Relaxed structures: β-AlIn0.25Ga0.75O3/β-Al1.5In0.25Ga0.25O3 on β-Al1.25Ga0.75O3(001)

Each layer is strained to the substrate's lattice, and an alloy is one ordered cell. In a superlattice, the layers' middles were held while the interfaces relaxed.

A superlattice of the two layers (Al26Ga9In5O60), relaxed in r2SCAN:
100
Lattice="11.975 0 0 0 2.958 0 5.2992 0 28.269" pbc="T T T"
O 7.921 1.479 0.449
O 1.8 0 0.61
Al 4.436 1.479 1.026
Al 10.703 0 1.195
O 5.358 0 1.294
O 11.621 1.479 1.458
In 7.441 0 1.797
Al 1.453 1.479 1.765
O 3.258 1.479 2.391
O 9.518 0 2.558
O 1.298 0 3.152
O 7.422 1.479 3.341
Al 3.096 0 3.752
Al 9.318 1.479 3.946
O 4.935 0 4.057
O 11.16 1.479 4.245
Ga 5.93 1.479 4.429
Al 12.065 0 4.509
O 2.796 1.479 4.906
O 9.039 0 5.082
O 6.611 1.479 6.084
O 12.467 0 6.242
Al 3.122 1.479 6.643
Al 9.391 0 6.817
O 4.046 0 6.909
O 10.311 1.479 7.08
In 6.127 0 7.427
Al 12.117 1.479 7.393
O 1.948 1.479 8.009
O 8.206 0 8.176
O 11.963 0 8.77
O 6.113 1.479 8.962
Al 1.786 0 9.369
Al 8.009 1.479 9.564
O 3.625 0 9.665
O 9.85 1.479 9.856
Ga 4.62 1.479 10.04
Al 10.754 0 10.122
O 13.456 1.479 10.518
O 7.724 0 10.692
O 5.287 1.479 11.704
O 11.148 0 11.86
Al 13.774 1.479 12.254
Al 8.073 0 12.424
O 2.715 0 12.533
O 8.986 1.479 12.696
In 4.792 0 13.046
Al 10.788 1.479 13.015
O 12.606 1.479 13.628
O 6.89 0 13.785
O 10.635 0 14.382
O 4.779 1.479 14.576
Al 12.447 0 14.968
Al 6.704 1.479 15.151
O 14.282 0 15.334
O 8.543 1.479 15.511
Ga 3.317 1.479 15.704
Al 9.458 0 15.78
O 12.093 1.479 16.094
O 6.376 0 16.252
O 4.008 1.479 17.365
O 9.862 0 17.528
Ga 12.389 1.479 17.9
Ga 6.682 0 18.058
O 13.414 0 18.217
O 7.695 1.479 18.367
In 15.448 0 18.716
Al 9.464 1.479 18.699
O 11.236 1.479 19.366
O 5.513 0 19.518
O 9.279 0 20.074
O 15.397 1.479 20.261
Al 11.082 0 20.686
Al 5.334 1.479 20.866
O 12.916 0 21.036
O 7.177 1.479 21.206
Ga 13.936 1.479 21.386
Al 8.098 0 21.467
O 10.721 1.479 21.805
O 5.005 0 21.961
O 14.615 1.479 23.058
O 8.497 0 23.223
Ga 11.032 1.479 23.602
Ga 5.325 0 23.76
O 12.064 0 23.901
O 6.343 1.479 24.059
In 14.1 0 24.416
Al 8.114 1.479 24.397
O 9.875 1.479 25.066
O 16.126 0 25.222
O 7.928 0 25.784
O 14.051 1.479 25.969
Al 9.718 0 26.413
Al 15.937 1.479 26.599
O 11.557 0 26.69
O 5.806 1.479 26.871
Ga 12.559 1.479 27.048
Al 6.713 0 27.133
O 9.409 1.479 27.558
O 15.655 0 27.727
